Relaxed point defects in Cd2ZnS3 (Imm2)

Each is one defect in a periodic cell, named by the atoms that it adds and removes. Nearby atoms may have rearranged, and its site needn't be the most stable one. Unless it was free, the lattice is the bulk crystal's, which may come from another functional.

Cu in place of one Zn atom (Cd16CuS24Zn7, charge +1), relaxed in r2SCAN:
48
Lattice="8.0262 0 -5.7425 -8.0262 0 -5.7425 0 12.1181 0" pbc="T T T"
Cd -0.001 4.154 -11.454
Cd 0.001 7.988 -11.453
Cu 0 0.009 -11.374
S -2.029 4.181 -9.945
S 2.027 4.183 -9.944
S -2.028 7.97 -9.948
S 2.031 7.971 -9.949
Cd -1.98 2.009 -8.674
Cd 1.983 2.007 -8.679
Cd -1.984 10.139 -8.678
Cd 1.981 10.137 -8.674
Zn -2.01 6.08 -8.587
Zn 2.01 6.081 -8.587
S -4.008 6.072 -7.325
S 0 6.072 -7.327
S 4.009 6.075 -7.325
S -3.963 1.913 -7.082
S 0.002 1.908 -7.099
S 3.963 1.917 -7.083
S -3.963 10.224 -7.083
S -0.002 10.234 -7.1
S 3.964 10.227 -7.084
Zn -3.921 0.008 -5.752
Zn 3.921 0.013 -5.752
Cd 0.001 8.063 -5.753
Zn 0 0.011 -5.746
Cd -3.978 4.092 -5.737
Cd -0.001 4.081 -5.75
Cd 3.976 4.096 -5.739
Cd -3.975 8.047 -5.739
Cd 3.977 8.052 -5.738
S -5.999 0.011 -4.583
S 5.998 0.013 -4.583
S -1.968 0.011 -4.416
S 1.969 0.009 -4.415
S -1.985 4.141 -4.155
S 1.985 4.138 -4.156
S -1.983 8.011 -4.159
S 1.984 8.008 -4.158
Zn -2.011 6.079 -2.857
Zn 2.012 6.075 -2.858
Cd -1.99 1.993 -2.797
Cd 1.991 1.99 -2.796
Cd 1.99 10.149 -2.794
Cd -1.99 10.152 -2.793
S 0.001 6.073 -1.6
S 0.001 1.917 -1.169
S 0 10.224 -1.168

Cu in place of one Zn atom (Cd32CuS48Zn15, charge -1), relaxed in r2SCAN:
96
Lattice="8.0262 0 -11.4851 8.0262 0 11.4851 8.0262 -12.1181 0" pbc="T T T"
Cu 8.03 0 -11.443
S 14.053 -7.968 -9.929
S 10.024 -4.15 -9.93
Cd 14.044 -10.181 -8.642
Zn 10.034 -6.054 -8.602
Zn 14.043 -6.064 -8.6
Cd 10.035 -1.938 -8.642
S 12.038 -6.06 -7.334
S 12.045 -10.211 -7.057
S 16.053 -10.21 -7.075
S 8.025 -1.907 -7.076
S 12.034 -1.908 -7.057
Zn 20.077 -12.115 -5.72
Cd 16.052 -8.051 -5.746
Cd 12.041 -8.043 -5.733
Cd 8.025 -4.067 -5.747
Cd 12.036 -4.077 -5.735
Zn 4.001 -0.003 -5.719
Zn 8.026 0 -5.741
S 6.021 -0.001 -4.468
S 10.031 0 -4.468
S 10.037 -7.965 -4.189
S 14.05 -7.969 -4.189
S 18.055 -7.969 -4.192
S 14.039 -4.154 -4.19
S 6.023 -4.148 -4.191
S 10.027 -4.15 -4.19
Cd 14.038 -10.144 -2.861
Cd 18.071 -10.143 -2.862
Zn 6.021 -6.058 -2.852
Zn 10.029 -6.061 -2.852
Zn 14.048 -6.058 -2.851
Zn 18.057 -6.061 -2.852
Cd 6.005 -1.975 -2.86
Cd 10.038 -1.975 -2.862
Cd 9.985 -10.14 -2.831
Cd 14.09 -1.978 -2.833
S 8.025 -6.052 -1.588
S 12.038 -6.059 -1.586
S 16.052 -6.066 -1.588
S 8.029 -10.242 -1.285
S 12.038 -10.211 -1.321
S 16.054 -10.211 -1.32
S 20.071 -10.213 -1.324
S 4.005 -1.905 -1.322
S 8.023 -1.906 -1.32
S 12.038 -1.906 -1.322
S 16.048 -1.875 -1.287
Cd 8.027 -8.08 -0.021
Cd 12.025 -8.048 0.011
Cd 16.053 -8.038 0.01
Cd 20.081 -8.05 0.007
Cd 3.998 -4.068 0.008
Cd 8.025 -4.08 0.011
Cd 12.053 -4.07 0.011
Cd 16.05 -4.036 -0.021
Zn 3.981 0.001 0.045
Zn 8.026 0.001 0.025
Zn 12.071 0.001 0.043
S 1.994 0 1.255
S 6.023 0.001 1.281
S 10.029 0 1.28
S 14.057 0.001 1.254
S 10.024 -7.968 1.557
S 14.043 -7.971 1.555
S 18.064 -7.972 1.554
S 6.014 -4.147 1.554
S 10.035 -4.147 1.555
S 14.053 -4.15 1.558
Cd 10.036 -10.181 2.844
Cd 14.042 -1.936 2.843
Cd 14.041 -10.144 2.883
Cd 18.067 -10.145 2.882
Zn 10.03 -6.064 2.886
Zn 14.049 -6.055 2.886
Cd 6.012 -1.973 2.883
Cd 10.038 -1.972 2.882
S 8.024 -6.055 4.153
S 12.039 -6.058 4.152
S 16.053 -6.063 4.153
S 12.036 -10.207 4.427
S 16.054 -10.208 4.425
S 8.025 -1.909 4.425
S 12.043 -1.911 4.427
Cd 12.04 -8.039 5.752
Cd 16.053 -8.038 5.759
Cd 8.026 -4.079 5.76
Cd 12.038 -4.078 5.752
Zn 8.027 0 5.771
S 6.022 0.001 7.031
S 10.03 0 7.033
S 14.043 -7.964 7.296
S 10.036 -4.154 7.297
Cd 14.099 -10.139 8.653
Cd 9.978 -1.978 8.654
S 12.039 -6.058 9.898

Cu in place of one Zn atom (Cd32CuS48Zn15, atomic moments summing to 0.8 μB), relaxed in r2SCAN:
96
Lattice="8.0262 0 -11.4851 8.0262 0 11.4851 8.0262 -12.1181 0" pbc="T T T"
Cu 8.026 0 -11.449
S 14.041 -7.959 -9.944
S 10.039 -4.159 -9.944
Cd 14.044 -10.16 -8.665
Cd 10.038 -1.958 -8.665
Zn 10.035 -6.061 -8.6
Zn 14.045 -6.057 -8.6
S 12.04 -6.059 -7.333
S 12.048 -10.221 -7.088
S 16.054 -10.217 -7.113
S 8.026 -1.902 -7.113
S 12.032 -1.897 -7.087
Cd 16.054 -8.05 -5.771
Cd 8.027 -4.068 -5.771
Zn 8.027 0 -5.766
Cd 12.034 -8.054 -5.749
Cd 12.047 -4.065 -5.749
S 6.025 0 -4.49
S 10.028 0.001 -4.49
S 10.03 -7.989 -4.193
S 14.05 -7.966 -4.22
S 18.056 -7.966 -4.219
S 6.024 -4.151 -4.219
S 10.03 -4.152 -4.22
S 14.05 -4.13 -4.193
Cd 14.052 -10.137 -2.893
Cd 18.055 -10.138 -2.893
Zn 10.032 -6.061 -2.882
Zn 14.048 -6.057 -2.882
Cd 6.025 -1.98 -2.893
Cd 10.029 -1.981 -2.894
Cd 10.006 -10.148 -2.827
Cd 14.075 -1.971 -2.828
S 12.04 -6.059 -1.617
S 16.053 -6.078 -1.617
S 8.026 -6.04 -1.617
S 12.055 -10.204 -1.34
S 16.053 -10.208 -1.342
S 20.052 -10.203 -1.34
S 4.029 -1.914 -1.339
S 8.027 -1.91 -1.342
S 12.025 -1.914 -1.341
S 8.028 -10.204 -1.244
S 16.052 -1.914 -1.244
Cd 8.028 -8 -0.001
Cd 12.043 -8.035 -0.011
Cd 16.053 -8.045 -0.003
Cd 20.063 -8.035 -0.009
Cd 4.017 -4.083 -0.008
Cd 8.027 -4.073 -0.003
Cd 12.038 -4.083 -0.011
Cd 16.053 -4.118 -0.002
Zn 4.043 0 -0.014
Zn 8.027 0 -0.012
Zn 12.011 0.001 -0.015
S 2.017 0 1.189
S 14.036 0 1.188
S 6.034 -0.001 1.262
S 10.02 0.001 1.261
S 10.041 -7.956 1.541
S 14.045 -7.97 1.541
S 18.06 -7.968 1.543
S 14.04 -4.161 1.541
S 6.02 -4.15 1.543
S 10.035 -4.148 1.541
Cd 10.038 -10.159 2.819
Cd 14.043 -1.959 2.819
Cd 14.051 -10.144 2.864
Cd 18.057 -10.143 2.865
Zn 10.041 -6.053 2.883
Zn 14.039 -6.065 2.884
Cd 6.022 -1.975 2.865
Cd 10.029 -1.974 2.864
S 8.029 -6.053 4.139
S 16.051 -6.065 4.139
S 12.04 -6.059 4.154
S 12.033 -10.217 4.396
S 16.054 -10.213 4.414
S 8.027 -1.905 4.414
S 12.047 -1.899 4.396
Cd 12.047 -8.053 5.738
Cd 16.053 -8.041 5.741
Cd 8.027 -4.077 5.741
Cd 12.034 -4.064 5.737
Zn 12.049 -12.114 5.751
Zn 8.027 0 5.759
Zn 12.032 -0.003 5.751
S 6.028 0.001 7.033
S 10.027 -0.001 7.033
S 14.05 -7.988 7.293
S 10.03 -4.129 7.293
Zn 10.034 -6.057 8.604
Zn 14.046 -6.06 8.604
Cd 14.076 -10.147 8.658
Cd 10.004 -1.971 8.659
S 12.04 -6.059 9.869

Ag in place of one Zn atom (AgCd16S24Zn7, charge -1), relaxed in r2SCAN:
48
Lattice="8.0262 0 -5.7425 -8.0262 0 -5.7425 0 12.1181 0" pbc="T T T"
Ag 0.005 0.004 -11.399
S -1.988 4.155 -9.92
S 1.991 4.153 -9.921
S -1.99 7.964 -9.921
S 1.989 7.962 -9.923
Cd -2.036 1.977 -8.599
Cd 2.043 1.975 -8.598
Zn -2.006 6.06 -8.6
Zn 2.006 6.058 -8.601
Cd -2.039 10.142 -8.598
Cd 2.04 10.138 -8.599
S -4.03 6.058 -7.353
S 4.03 6.059 -7.352
S 0 6.058 -7.33
S 0.003 1.913 -7.08
S 0.001 10.204 -7.08
S -4.035 1.917 -7.045
S 4.043 1.917 -7.044
S -4.039 10.2 -7.044
S 4.039 10.2 -7.044
Cd -4.054 4.082 -5.754
Cd 4.057 4.084 -5.753
Cd -4.056 8.033 -5.753
Cd 4.054 8.034 -5.751
Zn 0.003 -0.001 -5.748
Zn 3.987 -0.001 -5.703
Cd 0.002 4.066 -5.749
Cd -0.001 8.05 -5.75
Zn -3.977 12.117 -5.704
S 1.976 -0.001 -4.471
S -1.97 12.116 -4.469
S 5.857 -0.001 -4.363
S -5.849 12.114 -4.365
S -2.03 4.163 -4.237
S 2.033 4.162 -4.237
S -2.03 7.955 -4.237
S 2.028 7.957 -4.235
Cd -1.997 1.993 -2.891
Cd 2.005 1.994 -2.891
Zn -1.998 6.059 -2.894
Zn 1.998 6.059 -2.894
Cd -1.997 10.121 -2.888
Cd 1.998 10.124 -2.888
S 0 6.062 -1.627
S 0.004 2.03 -1.41
S 0.002 10.089 -1.405
Cd 0.001 4.089 -0.021
Cd -0.002 8.031 -0.021

Ag in place of one Zn atom (AgCd16S24Zn7, charge +1), relaxed in r2SCAN:
48
Lattice="8.0262 0 -5.7425 -8.0262 0 -5.7425 0 12.1181 0" pbc="T T T"
Cd 0.018 4.173 -11.471
Ag 0.008 0.001 -11.154
S -2.008 4.175 -9.965
S 2.043 4.175 -9.965
S -2.01 7.943 -9.965
S 2.041 7.943 -9.966
Cd -1.991 2.023 -8.675
Cd 2.021 2.024 -8.675
Cd -1.995 10.096 -8.678
Cd 2.016 10.093 -8.675
Zn -1.997 6.06 -8.6
Zn 2.032 6.059 -8.6
S -4.002 6.058 -7.354
S 4.035 6.061 -7.354
S 0.016 6.059 -7.35
S -3.971 1.908 -7.102
S 0.014 1.896 -7.135
S 3.998 1.915 -7.1
S -3.973 10.206 -7.102
S 0.01 10.222 -7.135
S 3.996 10.21 -7.102
Zn 0.008 0 -5.783
Zn 3.845 0.003 -5.799
Cd -3.974 4.083 -5.766
Cd 0.016 4.063 -5.78
Cd 4.009 4.091 -5.765
Cd -3.975 8.031 -5.766
Cd 4.008 8.035 -5.767
Cd 0.016 8.056 -5.781
Zn -3.823 12.116 -5.798
Cd -8.011 7.946 -5.731
S -5.784 0 -4.508
S 5.805 0.001 -4.506
S -1.922 0.001 -4.434
S 1.943 -0.001 -4.439
S -1.976 4.132 -4.2
S 2.01 4.13 -4.202
S -1.977 7.987 -4.201
S 2.009 7.986 -4.202
Zn -1.999 6.06 -2.898
Zn 2.032 6.058 -2.898
Cd -1.97 1.989 -2.834
Cd 1.997 1.988 -2.838
Cd -1.972 10.13 -2.836
Cd 1.995 10.129 -2.838
S 0.017 6.059 -1.651
S 0.015 1.993 -1.242
S 0.013 10.126 -1.243

Ag in place of one Zn atom (AgCd16S24Zn7, atomic moments summing to 0.7 μB), relaxed in r2SCAN:
48
Lattice="8.0262 0 -5.7425 -8.0262 0 -5.7425 0 12.1181 0" pbc="T T T"
Ag 0.013 0 -11.213
S -1.993 4.169 -9.957
S 2.024 4.17 -9.956
S -1.993 7.95 -9.957
S 2.024 7.949 -9.957
Cd -2.005 2.008 -8.654
Cd 2.036 2.009 -8.654
Cd -2.007 10.111 -8.655
Cd 2.034 10.11 -8.653
Zn -1.997 6.059 -8.608
Zn 2.027 6.06 -8.606
S -4.008 6.059 -7.358
S 4.036 6.06 -7.357
S 0.014 6.059 -7.346
S -3.987 1.914 -7.083
S 0.015 1.904 -7.122
S 4.016 1.916 -7.082
S -3.988 10.204 -7.082
S 0.013 10.214 -7.122
S 4.016 10.205 -7.083
Zn -3.868 0 -5.765
Zn 0.01 0 -5.773
Zn 3.891 0.001 -5.768
Cd -4 4.082 -5.766
Cd 0.015 4.063 -5.772
Cd 4.03 4.084 -5.764
Cd -4 8.035 -5.766
Cd 4.03 8.037 -5.765
Cd 0.015 8.056 -5.773
S 1.954 0 -4.451
S 5.812 0 -4.451
S -5.788 0 -4.449
S -1.931 0 -4.449
S -1.991 4.139 -4.219
S 2.022 4.139 -4.219
S -1.992 7.978 -4.22
S 2.022 7.979 -4.219
Cd -1.971 1.989 -2.853
Cd 2.001 1.989 -2.854
Zn -1.995 6.059 -2.904
Zn 2.022 6.059 -2.904
Cd -1.971 10.129 -2.853
Cd 2 10.13 -2.854
S 0.014 6.059 -1.652
S 0.015 1.995 -1.301
S 0.014 10.124 -1.301
Cd 0.016 4.141 -0.017
Cd 0.015 7.978 -0.017

Li in place of one Cd atom (Cd15LiS24Zn8, charge +1), relaxed in r2SCAN:
48
Lattice="8.0262 0 -5.7425 -8.0262 0 -5.7425 0 12.1181 0" pbc="T T T"
S -1.986 4.134 -10.007
S -1.98 7.959 -10.039
S 2.145 8.208 -9.904
Cd -2.048 2.017 -8.674
Zn -1.894 6.037 -8.745
Zn 1.902 6.261 -8.74
Cd -1.994 10.093 -8.646
Cd 1.991 10.274 -8.522
Cd 1.926 1.564 -8.319
S 0.032 6.05 -7.391
S 3.8 5.987 -7.359
S -3.744 6.15 -7.344
S -4.039 1.882 -7.105
S -4.011 10.258 -7.119
S -0.111 1.939 -6.993
S 3.998 1.917 -7.038
S -0.036 10.188 -7.019
S 4.001 10.21 -6.997
Cd -3.951 4.072 -5.933
Cd -3.925 8.141 -5.784
Zn -4.011 0.009 -5.739
Zn 4.034 0.001 -5.666
Li 7.791 3.716 -5.716
Cd 0.014 4.148 -5.71
Cd 3.975 4.053 -5.658
Cd 0.054 7.986 -5.743
Cd 3.961 8.008 -5.739
Cd -7.902 8.105 -5.665
Zn -0.07 12.098 -5.681
S -6.266 4.79 -4.94
S -6.051 0.047 -4.509
S 1.978 12.109 -4.485
S -2.063 12.071 -4.432
S 6.036 12.101 -4.45
S -2.08 4.091 -4.207
S 1.971 4.16 -4.116
S -1.949 7.943 -4.147
S 1.994 7.871 -4.107
Zn -2.616 6.023 -3.195
Cd 1.935 1.941 -2.858
Cd 2.006 10.123 -2.916
Cd -2.015 1.917 -2.843
Cd -2.044 10.12 -2.811
Zn 2.282 6.001 -2.736
S 0.011 10.155 -1.352
S -0.04 1.866 -1.344
S 0.789 5.738 -0.826
Zn -0.055 12.096 -0.059

Li in place of one Cd atom (Cd31LiS48Zn16, charge -1), relaxed in r2SCAN:
96
Lattice="8.0262 0 -11.4851 8.0262 0 11.4851 8.0262 -12.1181 0" pbc="T T T"
S 14.154 -7.965 -9.997
S 10.033 -4.157 -9.942
Cd 14.062 -10.084 -8.658
Zn 14.047 -6.116 -8.645
Cd 10.032 -1.976 -8.619
S 12.042 -6.072 -7.348
S 12.056 -10.219 -7.083
S 16.051 -10.225 -7.069
S 8.024 -1.923 -7.068
S 12.038 -1.917 -7.064
Cd 16.05 -8.047 -5.758
Cd 12.032 -8.052 -5.747
Cd 8.023 -4.095 -5.739
Cd 12.034 -4.099 -5.743
Zn 4.01 0 -5.734
Zn 8.024 -0.007 -5.735
Zn 12.039 0 -5.733
S 6.018 -0.012 -4.464
S 10.03 -0.013 -4.464
S 10.034 -7.982 -4.203
S 14.046 -7.977 -4.2
S 18.054 -7.977 -4.201
S 6.018 -4.166 -4.197
S 10.029 -4.166 -4.197
S 14.043 -4.156 -4.192
Cd 14.033 -10.145 -2.864
Cd 18.07 -10.145 -2.865
Zn 14.031 -6.071 -2.856
Zn 18.07 -6.071 -2.857
Cd 6.026 -1.997 -2.866
Cd 10.022 -1.997 -2.866
Cd 14.046 -1.974 -2.873
Cd 9.971 -10.137 -2.821
Zn 6.075 -6.078 -2.833
Zn 9.976 -6.079 -2.833
S 8.025 -6.156 -1.564
S 12.027 -6.077 -1.601
S 16.05 -6.069 -1.601
S 12.033 -10.213 -1.326
S 16.052 -10.225 -1.328
S 20.068 -10.21 -1.326
S 8.025 -10.142 -1.254
S 4.011 -1.92 -1.326
S 8.024 -1.943 -1.31
S 12.036 -1.918 -1.326
S 16.05 -1.91 -1.324
Zn 8.022 -12.075 -0.021
Li 8.024 -8.044 -0.008
Cd 11.948 -8.044 0.035
Cd 16.051 -8.05 0.003
Cd 20.152 -8.042 0.035
Cd 8.023 -4.179 -0.033
Cd 4.023 -4.102 -0.006
Cd 12.023 -4.102 -0.007
Cd 16.05 -4.084 -0.003
Zn 4.004 -0.002 0.007
Zn 8.028 -0.022 0.008
Zn 12.045 0.001 0.006
S 2.003 -0.005 1.273
S 6.018 -0.01 1.273
S 10.033 -0.01 1.275
S 14.044 -0.004 1.273
S 9.919 -7.966 1.488
S 14.025 -7.977 1.526
S 18.075 -7.975 1.527
S 6.023 -4.162 1.543
S 10.023 -4.163 1.543
S 14.04 -4.158 1.542
Cd 10.014 -10.085 2.827
Zn 10.025 -6.117 2.84
Cd 14.032 -10.14 2.867
Cd 18.068 -10.139 2.867
Zn 14.041 -6.077 2.873
Zn 18.061 -6.075 2.875
Cd 6.019 -1.997 2.866
Cd 10.028 -1.999 2.866
Cd 14.042 -1.977 2.865
S 8.022 -6.064 4.143
S 12.032 -6.073 4.135
S 16.05 -6.073 4.14
S 12.02 -10.22 4.402
S 16.05 -10.217 4.403
S 8.024 -1.912 4.42
S 12.036 -1.917 4.42
Cd 12.041 -8.051 5.737
Cd 8.024 -4.097 5.739
Cd 12.039 -4.1 5.74
Cd 16.05 -8.051 5.75
Zn 8.023 -0.001 5.756
S 14.043 -12.108 7.02
S 18.057 -12.108 7.018
S 14.04 -7.981 7.282
S 10.031 -4.155 7.293
Cd 10.029 -1.973 8.611
Cd 14.106 -10.135 8.664
S 12.048 -6.076 9.883

Li in place of one Cd atom (Cd31LiS48Zn16, atomic moments summing to 0.7 μB), relaxed in r2SCAN:
96
Lattice="8.0262 0 -11.4851 8.0262 0 11.4851 8.0262 -12.1181 0" pbc="T T T"
S 14.156 -7.953 -9.993
S 10.034 -4.15 -9.941
Cd 14.062 -10.075 -8.654
Zn 10.038 -6.068 -8.608
Zn 14.054 -6.107 -8.632
Cd 10.034 -1.97 -8.615
S 12.045 -6.066 -7.347
S 12.056 -10.213 -7.082
S 16.052 -10.219 -7.068
S 8.024 -1.914 -7.068
S 12.04 -1.909 -7.062
Zn 12.036 -12.11 -5.73
Zn 20.065 -12.11 -5.727
Cd 12.034 -8.045 -5.745
Cd 16.051 -8.044 -5.75
Cd 8.023 -4.09 -5.742
Cd 12.035 -4.092 -5.74
Zn 8.026 -0.001 -5.729
S 6.019 -0.007 -4.464
S 10.031 -0.006 -4.462
S 10.033 -7.974 -4.204
S 14.046 -7.968 -4.198
S 18.055 -7.968 -4.198
S 6.019 -4.161 -4.196
S 10.028 -4.161 -4.197
S 14.042 -4.149 -4.189
Cd 14.034 -10.139 -2.863
Cd 18.07 -10.138 -2.862
Zn 14.031 -6.064 -2.85
Cd 6.026 -1.991 -2.865
Cd 10.022 -1.992 -2.864
Cd 14.045 -1.967 -2.868
Cd 9.974 -10.129 -2.822
Zn 6.073 -6.073 -2.831
Zn 9.977 -6.072 -2.832
Zn 18.069 -6.063 -2.85
S 8.025 -6.146 -1.565
S 12.025 -6.071 -1.601
S 16.05 -6.062 -1.598
S 12.034 -10.208 -1.325
S 16.052 -10.223 -1.328
S 20.07 -10.206 -1.325
S 8.026 -10.137 -1.256
S 4.013 -1.913 -1.324
S 8.024 -1.94 -1.309
S 12.035 -1.911 -1.322
S 16.05 -1.9 -1.321
Zn 8.024 -12.069 -0.011
Zn 12.031 -12.114 0.012
Zn 20.072 -12.111 0.013
Li 8.021 -8.036 -0.009
Cd 11.946 -8.039 0.036
Cd 16.051 -8.046 0.004
Cd 20.155 -8.036 0.038
Cd 8.023 -4.17 -0.025
Cd 4.024 -4.096 -0.002
Cd 12.022 -4.097 -0.004
Cd 16.05 -4.078 0
Zn 8.028 -0.018 0.012
S 10.03 -12.114 1.276
S 22.073 -12.113 1.276
S 6.019 -0.006 1.275
S 10.033 -0.006 1.276
S 9.92 -7.954 1.49
S 14.024 -7.969 1.525
S 18.077 -7.967 1.526
S 6.023 -4.159 1.547
S 10.024 -4.161 1.547
S 14.038 -4.151 1.543
Cd 10.016 -10.074 2.831
Cd 14.033 -10.133 2.867
Cd 18.07 -10.131 2.867
Zn 10.023 -6.109 2.853
Zn 14.038 -6.071 2.875
Cd 6.02 -1.99 2.87
Cd 10.028 -1.993 2.869
Cd 14.041 -1.972 2.869
S 12.032 -6.067 4.137
S 16.051 -6.066 4.136
S 8.025 -6.058 4.152
S 12.021 -10.214 4.404
S 16.051 -10.212 4.402
S 8.024 -1.906 4.422
S 12.035 -1.91 4.422
Cd 12.04 -8.045 5.74
Cd 16.049 -8.044 5.747
Cd 8.024 -4.087 5.748
Cd 12.039 -4.092 5.744
Zn 16.052 -12.11 5.76
S 14.045 -12.102 7.021
S 18.059 -12.102 7.021
S 14.041 -7.974 7.281
S 10.032 -4.149 7.295
Cd 10.029 -1.967 8.617
Cd 14.104 -10.128 8.663
S 12.05 -6.069 9.884

As in place of one S atom (AsCd16S23Zn8, charge +1), relaxed in r2SCAN:
48
Lattice="8.0262 0 -5.7425 -8.0262 0 -5.7425 0 12.1181 0" pbc="T T T"
S -1.946 4.125 -9.925
S 1.324 7.577 -9.22
Zn -2.132 6.1 -8.745
Cd -2.063 10.193 -8.664
Cd 2.046 1.783 -8.633
Cd -1.987 1.96 -8.594
Zn 2.367 5.625 -8.534
Cd 1.852 10.096 -8.492
As -0.008 6.504 -7.571
S 4.212 5.946 -7.283
S -4.042 5.997 -7.34
S -4.007 1.86 -7.073
S 4.074 1.889 -7.135
S 0.051 1.976 -7.098
S -4.053 10.23 -7.058
S 3.944 10.217 -7.104
S -0.147 10.361 -7.003
Cd 0.301 4.237 -6.025
Cd -3.613 8.038 -6.034
Cd 3.852 8.031 -5.868
Zn 4.006 0.008 -5.759
Cd -3.869 4.003 -5.751
Zn -0.009 0.138 -5.689
Cd 4.097 3.949 -5.697
Cd -7.982 4.04 -5.734
Cd 7.851 7.962 -5.691
Zn -4.003 12.113 -5.685
Zn 8.011 12.09 -5.749
Cd -0.036 8.235 -5.61
S 2.013 0.035 -4.468
S 6.005 0.032 -4.502
S -6.041 11.946 -4.479
S -2.008 0.064 -4.432
S -1.764 4.232 -4.382
S 5.794 8.04 -4.262
S -5.914 3.94 -4.249
S 2.061 4.18 -4.221
S 1.994 8.01 -4.152
S -2.087 8.019 -4.095
Cd 2.013 2.017 -2.884
Cd -1.928 2.114 -2.936
Zn -1.884 6.011 -2.912
Zn 1.997 6.077 -2.885
Cd 1.962 10.189 -2.865
Cd -2.019 10.237 -2.817
S 0.052 6.039 -1.561
S 0.023 1.89 -1.327
S -0.008 10.131 -1.268

As in place of one S atom (AsCd16S23Zn8, charge +3), relaxed in r2SCAN:
48
Lattice="8.0262 0 -5.7425 -8.0262 0 -5.7425 0 12.1181 0" pbc="T T T"
Zn -0.019 0.04 -11.469
S 1.991 4.107 -9.999
S -1.998 7.981 -10.039
S -1.99 4.131 -9.941
Zn 2.347 6.113 -9.125
Zn -2.538 6.091 -8.994
Cd -2.146 1.869 -8.743
Cd 2.036 1.929 -8.689
Cd -1.979 10.128 -8.653
Cd 1.966 10.187 -8.651
S -0.062 1.467 -7.358
S -4.089 1.954 -7.165
S -3.943 6.109 -7.237
S 3.984 1.895 -7.114
S 0.002 9.966 -7.075
S 3.968 10.236 -7.143
S -3.928 10.341 -7.094
S 3.154 6.048 -6.975
As 1.095 5.611 -6.065
Cd -0.302 3.405 -5.993
Cd -4.033 4.034 -5.807
Cd -3.948 8.222 -5.824
Zn -0.054 11.876 -5.769
Zn 3.981 12.095 -5.78
Zn -4.011 0.076 -5.747
Cd 4.04 3.893 -5.694
Cd 3.91 8.253 -5.67
Cd 0.14 8.127 -5.409
S 1.954 0.108 -4.567
S 5.975 12.05 -4.556
S -2.014 0.022 -4.509
S -6.02 12.111 -4.538
S -1.978 4.092 -4.269
S -6.017 8.071 -4.339
S 1.944 4.503 -4.216
S -2.058 7.989 -4.14
S 2.139 8.232 -3.892
Zn -1.407 6.036 -3.271
Cd -2.012 1.921 -2.864
Cd 1.89 1.954 -2.894
Cd -2.018 10.214 -2.866
Cd 2.036 10.466 -2.753
Zn 2.11 6.299 -2.677
S 0.066 6.095 -1.57
S -0.028 10.309 -1.354
S -0.038 1.952 -1.328
Cd -0.016 4.095 -0.056
Cd -0.019 8.154 -0.118

As in place of one S atom (AsCd16S23Zn8, charge +2, atomic moments summing to 0.6 μB), loosely relaxed in r2SCAN:
48
Lattice="8.0262 0 -5.7425 -8.0262 0 -5.7425 0 12.1181 0" pbc="T T T"
Zn -0.028 12.117 -11.434
S -2.021 4.125 -9.997
S -2.014 7.99 -9.994
Zn 2.231 6.057 -9.16
Zn -2.55 6.057 -9.003
Cd -2.031 1.944 -8.64
Cd 2.01 1.924 -8.634
Cd -2.028 10.17 -8.635
Cd 2.006 10.183 -8.634
S -4.025 6.055 -7.299
S -0.009 1.838 -7.137
S -3.987 1.85 -7.077
S 4.006 1.894 -7.107
S 4.003 10.226 -7.105
S -3.984 10.267 -7.073
S -0.008 10.285 -7.13
S 3.127 6.064 -6.975
As 0.838 6.067 -6.913
Cd -3.963 3.994 -5.841
Cd -3.96 8.118 -5.843
Zn -3.984 0 -5.69
Zn -0.008 0.005 -5.728
Zn 4.001 0.001 -5.75
Cd 0.105 3.829 -5.691
Cd 3.886 3.896 -5.652
Cd 0.108 8.299 -5.672
Cd 3.893 8.226 -5.647
S -1.991 0.001 -4.462
S 2.001 0.004 -4.497
S -6.018 12.114 -4.503
S 5.987 12.115 -4.491
S -6.003 4.048 -4.325
S -6.004 8.065 -4.328
S -1.994 4.117 -4.246
S -1.996 8.003 -4.24
S 1.997 4.078 -4.002
S 2.004 8.048 -3.992
Zn -1.476 6.059 -3.255
Cd -1.992 1.954 -2.867
Cd -1.996 10.169 -2.864
Cd 1.996 1.861 -2.789
Zn 2.008 6.06 -2.804
Cd 1.998 10.271 -2.785
S 0.015 6.057 -1.562
S -0.03 1.864 -1.311
S -0.031 10.253 -1.312
Cd -0.027 4.023 -0.08
Cd -0.026 8.094 -0.083
